Relaxed point defects in BAs (P63mc)

Each is one defect in a periodic cell, named by the atoms that it adds and removes. Nearby atoms may have rearranged, and its site needn't be the most stable one. Unless it was free, the lattice is the bulk crystal's, which may come from another functional.

One interstitial H atom (As36B36H, charge +1), loosely relaxed in r2SCAN:
73
Lattice="10.1214 0 0 5.0607 8.7654 0 0 0 11.0934" pbc="T T T"
B 3.377 0.008 0.008
B 6.754 0.027 0.008
B 5.062 2.925 0.007
B 11.8 2.923 0.009
B 8.448 3.007 0.028
B 3.369 5.798 0.007
B 6.813 5.861 0.035
B 10.154 5.872 0.002
B 10.123 0.184 0.075
As 3.383 0.008 2.071
As 6.756 0.012 2.071
As 10.122 0.013 2.106
As 1.696 2.925 2.072
As 5.07 2.925 2.07
As 8.442 2.941 2.085
As 3.389 5.842 2.071
As 6.762 5.851 2.089
As 10.139 5.857 2.066
B 3.385 1.957 2.761
B 6.759 1.961 2.762
B 10.132 1.968 2.775
B 5.076 4.873 2.76
B 8.458 4.888 2.765
B 11.821 4.877 2.756
B 6.762 7.805 2.763
B 10.135 7.804 2.76
B 13.498 7.796 2.758
As 5.073 4.874 4.849
As 8.452 4.882 4.848
As 11.816 4.875 4.847
As 3.383 1.956 4.852
As 6.757 1.958 4.852
As 10.129 1.956 4.864
As 6.756 7.801 4.856
As 10.131 7.802 4.851
As 13.501 7.796 4.852
B 3.381 0.009 5.545
B 6.754 0.011 5.543
B 1.694 2.929 5.545
B 5.067 2.928 5.544
B 8.44 2.935 5.542
B 3.38 5.845 5.534
B 6.761 5.848 5.53
B 10.133 5.855 5.544
B 0.001 0.001 5.554
As 3.384 0.004 7.609
As 6.756 0.007 7.609
As 1.691 2.924 7.608
As 5.068 2.922 7.608
As 8.448 2.933 7.603
As 3.375 5.833 7.595
As 6.778 5.837 7.587
As 10.138 5.851 7.608
As 5.068 8.763 7.629
B 1.692 0.974 8.297
B 5.066 0.976 8.303
B 8.438 0.99 8.302
B 3.376 3.888 8.3
B 6.756 3.897 8.292
B 10.129 3.905 8.302
B 5.079 6.784 8.262
B 8.447 6.821 8.297
B 11.824 6.825 8.297
As 5.102 6.582 10.323
As 1.702 0.988 10.38
As 5.059 0.979 10.395
As 8.375 1.098 10.392
As 3.364 3.863 10.392
As 6.738 3.906 10.385
As 10.137 3.927 10.393
As 8.466 6.834 10.388
As 11.84 6.837 10.386
H 14.497 8.088 10.578

One interstitial H atom (As36B36H, charge -1), loosely relaxed in r2SCAN:
73
Lattice="10.1214 0 0 5.0607 8.7654 0 0 0 11.0934" pbc="T T T"
B 8.434 2.91 0
B 3.372 5.791 -0.001
B 6.746 5.829 0
B 10.123 5.829 0.001
B 5.062 8.74 0.006
B 8.435 8.748 0.007
B 11.809 8.738 0.005
As 0.051 0.032 2.068
As 6.71 0.021 2.065
As 1.707 2.937 2.06
As 5.045 2.931 2.059
As 8.435 2.905 2.063
As 6.737 5.824 2.068
As 10.132 5.821 2.068
As 13.489 5.877 2.051
As 8.44 8.744 2.074
B 6.697 1.972 2.731
B 10.172 1.975 2.737
B 5.03 4.866 2.733
B 8.436 4.857 2.747
B 11.842 4.86 2.734
B 3.378 1.94 2.751
B 6.759 7.775 2.76
B 10.124 7.771 2.76
B 13.505 8.39 3.029
H 8.454 0.749 3.548
As 3.375 1.933 4.846
As 6.745 1.925 4.832
As 10.126 1.926 4.833
As 11.814 4.849 4.834
As 5.057 4.851 4.833
As 8.435 4.851 4.842
As 6.747 7.775 4.853
As 10.126 7.773 4.854
As 13.498 7.761 4.934
B 1.684 2.902 5.542
B 5.063 2.9 5.542
B 8.433 2.9 5.529
B 6.743 5.822 5.54
B 10.122 5.82 5.54
B 8.433 8.747 5.545
B 3.37 5.804 5.551
B 5.065 8.748 5.58
B 11.802 8.748 5.577
As 1.69 2.897 7.605
As 5.061 2.896 7.604
As 8.435 2.895 7.602
As 3.374 5.809 7.612
As 6.747 5.819 7.608
As 10.123 5.818 7.608
As 5.072 8.747 7.631
As 8.436 8.743 7.615
As 11.8 8.747 7.63
B 8.433 0.95 8.314
B 1.691 0.953 8.318
B 5.055 0.952 8.317
B 3.373 3.86 8.296
B 6.746 3.869 8.301
B 10.12 3.869 8.3
B 5.059 6.79 8.309
B 8.432 6.792 8.304
B 11.806 6.789 8.308
As 1.686 0.954 10.405
As 5.059 0.955 10.404
As 8.433 0.954 10.407
As 3.371 3.868 10.375
As 6.744 3.877 10.395
As 10.121 3.878 10.394
As 5.049 6.786 10.401
As 8.433 6.799 10.399
As 11.814 6.787 10.399
B 1.692 2.908 11.088
B 5.055 2.908 11.089

One interstitial H atom (As76B76H, atomic moments summing to 0.6 μB), relaxed in r2SCAN:
153
Lattice="-3.3738 -5.8436 11.0934 -8.4345 -2.9218 -11.0934 1.6869 -14.609 0" pbc="T T T"
B -6.747 -17.21 -10.976
As -6.747 -17.462 -8.97
As -6.745 -11.684 -9.021
As -8.436 -8.768 -9.02
As -6.758 -5.84 -9.029
B -6.746 -15.539 -8.283
B -6.749 -9.74 -8.327
B -8.437 -6.82 -8.331
B -6.753 -3.883 -8.338
As -6.746 -15.565 -6.213
As -3.375 -15.584 -6.232
As -8.431 -12.662 -6.243
As -5.056 -12.655 -6.231
As -6.751 -9.741 -6.236
As -8.439 -6.82 -6.239
As -5.068 -6.825 -6.243
As -6.751 -3.899 -6.241
B -8.434 -20.453 -5.54
B -6.746 -17.527 -5.544
B -8.436 -14.606 -5.535
B -5.053 -14.601 -5.529
B -6.746 -11.688 -5.539
B -3.368 -11.686 -5.535
B -8.437 -8.767 -5.537
B -5.062 -8.77 -5.541
B -6.75 -5.847 -5.542
B -5.063 -2.926 -5.543
As -8.437 -20.451 -3.473
As -6.745 -17.531 -3.477
As -8.43 -14.616 -3.474
As -5.057 -14.605 -3.469
As -1.685 -14.606 -3.467
As -10.103 -11.713 -3.509
As -6.749 -11.689 -3.474
As -3.372 -11.686 -3.47
As -8.437 -8.763 -3.469
As -5.063 -8.77 -3.476
As -3.386 -5.854 -3.48
As -6.751 -5.846 -3.475
As -5.064 -2.924 -3.476
B -6.745 -19.476 -2.78
B -8.429 -16.562 -2.781
B -5.058 -16.555 -2.78
B -10.112 -13.652 -2.784
B -6.745 -13.637 -2.779
B -3.37 -13.633 -2.776
B -8.438 -10.715 -2.788
B -5.061 -10.716 -2.781
B -1.686 -10.708 -2.779
B -10.121 -7.786 -2.769
B -6.746 -7.794 -2.78
B -3.379 -7.798 -2.78
B -5.063 -4.872 -2.78
B -1.699 -4.888 -2.785
B -3.373 -1.95 -2.788
As -10.119 -19.469 -0.688
As -6.728 -19.46 -0.687
As -8.414 -16.58 -0.69
As -1.672 -16.559 -0.698
As -5.051 -16.547 -0.689
As -10.082 -13.705 -0.691
As -6.745 -13.643 -0.689
As -3.363 -13.634 -0.687
As -0.023 -13.562 -0.677
As -8.447 -10.717 -0.699
As -5.068 -10.726 -0.69
As -1.699 -10.686 -0.688
As -6.747 -7.799 -0.688
As -3.394 -7.807 -0.689
As 0 -7.803 -0.689
As -10.093 -7.724 -0.679
As -5.061 -4.873 -0.688
As -1.725 -4.941 -0.69
B -8.409 -20.405 0.012
B -10.115 -17.532 0.007
B -6.726 -17.53 0.008
B -3.368 -17.528 0.005
B -8.405 -14.657 0.009
B -5.052 -14.603 0.006
B -1.674 -14.605 0.01
B -10.077 -11.772 0.003
B -6.759 -11.694 0.002
B -3.372 -11.686 0.006
B -0.024 -11.638 0.011
B -8.445 -8.764 0.009
B -5.069 -8.785 0.007
B -1.701 -8.755 0.007
B -3.406 -5.884 0.012
B 0 -5.865 0.007
B -6.748 -5.849 0.007
B -1.732 -3.009 0.004
As -8.427 -20.434 2.082
As -6.742 -17.525 2.073
As -3.371 -17.525 2.074
As -8.432 -14.614 2.072
As -5.06 -14.605 2.072
As -1.687 -14.602 2.073
As -6.754 -11.688 2.067
As -3.375 -11.685 2.07
As -0.002 -11.668 2.079
As -8.435 -8.76 2.071
As -5.065 -8.767 2.073
As -1.692 -8.758 2.072
As -6.746 -5.84 2.074
As -3.379 -5.845 2.076
As -1.68 -2.918 2.067
B -6.747 -21.421 2.769
B -8.429 -18.493 2.772
B -5.059 -18.502 2.767
B -6.745 -15.581 2.769
B -3.374 -15.579 2.766
B 0.004 -15.568 2.755
B -8.443 -12.661 2.759
B -5.064 -12.658 2.762
B -1.687 -12.654 2.766
B -6.755 -9.744 2.76
B -3.377 -9.741 2.761
B -0.003 -9.729 2.765
B -5.064 -6.818 2.772
B -1.693 -6.815 2.769
B -3.373 -3.893 2.767
As -6.759 -9.75 4.845
As -3.376 -9.747 4.848
As -5.059 -18.506 4.859
As -1.688 -18.511 4.864
As -6.747 -15.584 4.858
As -3.375 -15.584 4.857
As -0.001 -15.584 4.852
As -5.065 -12.663 4.853
As -1.688 -12.663 4.857
As -5.063 -6.824 4.862
As -1.692 -6.818 4.86
B -6.755 -11.696 5.547
B -5.073 -8.781 5.531
B -1.68 -8.774 5.532
B -5.058 -20.454 5.558
B -3.372 -17.531 5.556
B -5.061 -14.609 5.553
B -1.686 -14.611 5.552
B -3.375 -11.693 5.552
B -3.376 -5.851 5.574
As -3.373 -17.529 7.622
As -5.062 -14.608 7.618
As -1.686 -14.609 7.619
As -3.377 -11.693 7.62
As -5.086 -8.792 7.584
As -3.374 -5.857 7.655
B -3.375 -7.86 8.246
B -3.371 -19.473 8.326
B -1.686 -16.553 8.313
B -3.373 -13.638 8.313
As -3.374 -8.308 10.212
H -3.386 -6.669 10.84
